Relaxed point defects in Os3Pt (I4/mmm)

Each is one defect in a periodic cell, named by the atoms that it adds and removes. Nearby atoms may have rearranged, and its site needn't be the most stable one. Unless it was free, the lattice is the bulk crystal's, which may come from another functional.

One Os vacancy (Os47Pt16), relaxed in r2SCAN:
63
Lattice="7.6759 7.6759 0 0 -7.6759 7.7557 15.3519 -15.3519 15.5113" pbc="T T T"
Os 1.936 -0.017 1.939
Os 5.761 3.834 1.939
Pt 1.931 -1.921 3.88
Pt 5.745 -1.917 3.88
Os 7.676 -0.003 3.879
Pt 5.765 1.919 3.883
Pt 9.587 1.919 3.883
Os 3.81 -5.757 5.838
Os 5.753 -3.847 5.806
Os 3.838 -1.919 5.817
Os 7.676 -1.947 5.796
Os 5.766 -0.004 5.827
Os 9.586 -0.004 5.827
Os 1.952 -5.757 7.742
Os 5.754 -5.757 7.754
Pt 7.676 -3.846 7.75
Pt 11.512 -3.826 7.753
Os 5.777 -1.913 7.752
Os 9.575 -1.913 7.752
Pt 11.516 -0.012 7.753
Os 3.838 -9.595 9.695
Os 5.761 -7.672 9.695
Os 9.591 -7.672 9.695
Os 7.676 -5.757 9.695
Os 11.541 -5.757 9.705
Os 9.591 -3.842 9.695
Os 13.416 -3.821 9.695
Os 15.352 -1.946 9.684
Os 7.676 -11.481 11.647
Pt 9.607 -9.593 11.636
Pt 13.421 -9.597 11.636
Os 11.52 -7.656 11.637
Pt 13.464 -5.757 11.611
Os 11.52 -3.858 11.637
Os 15.352 -5.757 13.536
Os 11.542 -13.433 13.594
Os 9.599 -11.523 13.562
Os 13.442 -11.51 13.583
Os 11.514 -9.595 13.572
Os 15.352 -9.567 13.551
Os 13.429 -7.667 13.562
Os 17.275 -7.667 13.562
Pt 7.676 -15.344 15.506
Pt 15.352 -15.321 15.534
Os 9.598 -13.433 15.51
Os 13.4 -13.433 15.498
Pt 15.352 -11.545 15.534
Pt 19.192 -11.502 15.509
Os 13.453 -9.601 15.507
Os 17.251 -9.601 15.507
Pt 19.188 -7.688 15.509
Os 15.352 -17.244 17.44
Os 11.514 -17.271 17.45
Os 13.416 -15.369 17.45
Os 19.163 -13.433 17.461
Os 17.288 -11.497 17.45
Os 15.352 -19.187 19.39
Os 15.352 -15.385 19.402
Os 19.184 -15.332 19.393
Pt 17.24 -13.433 19.366
Os 19.184 -11.534 19.393
Os 17.262 -19.186 21.338
Os 15.352 -21.109 21.365

One Pt vacancy (Os48Pt15), relaxed in r2SCAN:
63
Lattice="7.6759 7.6759 0 0 -7.6759 7.7557 15.3519 -15.3519 15.5113" pbc="T T T"
Os 1.915 1.915 0
Pt 3.838 3.838 0
Os 5.761 5.761 0
Os 3.848 1.926 1.94
Os 5.75 3.828 1.94
Os 0 -3.838 3.878
Os 3.838 -3.838 3.878
Pt 1.921 -1.921 3.873
Pt 5.755 -1.921 3.883
Os 3.838 0 3.878
Pt 9.597 1.921 3.883
Os 3.848 -5.75 5.816
Os 5.75 -3.848 5.816
Os 7.676 -1.851 5.86
Os 5.825 0 5.86
Os 9.527 0 5.86
Os 7.676 1.851 5.86
Pt 3.824 -7.676 7.756
Pt 7.676 -7.676 7.756
Os 5.761 -5.761 7.756
Os 9.591 -5.761 7.756
Pt 7.676 -3.824 7.756
Pt 11.514 -3.838 7.756
Os 9.591 -1.915 7.756
Os 13.437 -1.915 7.756
Os 5.744 -7.676 9.698
Os 9.608 -7.676 9.698
Os 11.504 -5.75 9.695
Os 7.676 -5.744 9.698
Os 9.602 -3.848 9.695
Os 13.426 -3.828 9.695
Os 11.524 -1.926 9.695
Os 15.352 -1.932 9.698
Os 7.676 -11.514 11.633
Os 11.514 -11.514 11.633
Pt 9.597 -9.597 11.638
Os 7.676 -7.676 11.633
Os 11.514 -7.676 11.633
Os 15.352 -7.676 11.634
Pt 13.431 -5.755 11.629
Os 7.676 -13.42 13.569
Os 11.504 -13.426 13.572
Os 9.602 -11.524 13.572
Os 13.426 -11.504 13.572
Os 11.524 -9.602 13.572
Os 15.352 -9.608 13.569
Os 13.42 -7.676 13.569
Os 17.283 -7.676 13.569
Pt 11.528 -15.352 15.511
Os 13.437 -13.437 15.511
Pt 15.352 -11.528 15.511
Os 17.267 -9.591 15.511
Os 15.352 -17.203 17.407
Os 13.501 -15.352 17.407
Os 17.203 -15.352 17.407
Os 15.352 -13.501 17.407
Os 17.278 -11.504 17.451
Os 19.18 -9.602 17.451
Pt 13.431 -17.273 19.384
Pt 17.273 -13.431 19.384
Pt 21.107 -13.431 19.394
Os 17.278 -19.18 21.327
Os 19.18 -17.278 21.327
